Relaxed point defects in BiInO4 (Cmmm)

Each is one defect in a periodic cell, named by the atoms that it adds and removes. Nearby atoms may have rearranged, and its site needn't be the most stable one. Unless it was free, the lattice is the bulk crystal's, which may come from another functional.

One interstitial O atom (Bi12In12O49), relaxed in r2SCAN with the lattice free:
73
Lattice="-6.7824 -7.0855 -0.0213 -6.7823 7.0855 -0.0213 -0.031 0 -10.0887" pbc="T T T"
O -2.084 0.2 -10.092
O -8.104 3.341 -10.057
Bi -10.175 3.371 -10.026
In -6.795 -3.555 -8.459
O -6.796 -1.367 -8.462
O -6.848 5.726 -8.464
O -6.774 -5.742 -8.417
O -10.203 -2.214 -8.441
O -3.394 -2.229 -8.429
In -10.207 -0.058 -8.436
In -3.422 -0.021 -8.444
O -6.781 1.317 -8.42
O -10.22 2.122 -8.356
O -3.443 2.188 -8.434
In -6.775 3.518 -8.417
O -8.145 -3.541 -6.788
O -5.479 -3.537 -6.766
O -11.545 -0.081 -6.769
O -8.855 -0.081 -6.772
Bi -6.798 -0.033 -6.76
O -4.738 -0.035 -6.751
O -8.138 3.548 -6.755
Bi -6.819 7.052 -6.76
Bi -3.418 -3.494 -6.75
O -2.098 -0.035 -6.749
O -5.473 3.544 -6.733
Bi -3.418 3.503 -6.75
O -10.18 2.122 -5.185
O -6.836 -5.769 -5.1
In -6.843 -3.568 -5.103
O -10.197 -2.214 -5.101
O -3.441 -2.229 -5.071
O -6.77 -1.36 -5.056
In -10.193 -0.058 -5.105
In -3.413 -0.021 -5.055
O -6.844 1.343 -5.103
O -3.393 2.188 -5.065
In -6.822 3.531 -5.062
O -6.822 5.719 -5.059
O -5.513 -3.745 -3.464
Bi -10.225 3.371 -3.516
O -8.152 -3.528 -3.404
O -11.518 0.008 -3.418
O -8.865 0.032 -3.413
Bi -6.799 0.024 -3.403
O -2.081 -0.009 -3.365
Bi -0.018 -0.003 -3.374
O -4.752 0.2 -3.407
O -8.166 3.526 -3.378
O -5.486 3.551 -3.381
Bi -3.425 3.564 -3.394
O -3.912 -2.074 -2.2
O -6.784 -5.739 -1.724
In -6.771 -3.544 -1.743
O -10.185 -2.178 -1.727
O -6.802 -1.349 -1.738
In -10.185 -0.014 -1.727
In -3.402 0.152 -1.705
O -6.803 1.346 -1.708
O -10.185 2.196 -1.727
O -3.402 2.26 -1.705
In -6.815 3.542 -1.689
O -6.784 5.736 -1.694
O -2.892 -2.078 -1.211
O -5.42 -3.56 -0.054
O -8.101 -3.534 -0.051
Bi -6.788 -7.062 -0.029
Bi -10.162 -3.521 -0.037
O -11.504 0.032 -0.04
O -8.851 0.008 -0.035
Bi -6.787 -0.003 -0.037
O -4.723 -0.008 -0.046
O -5.435 3.557 -0.028
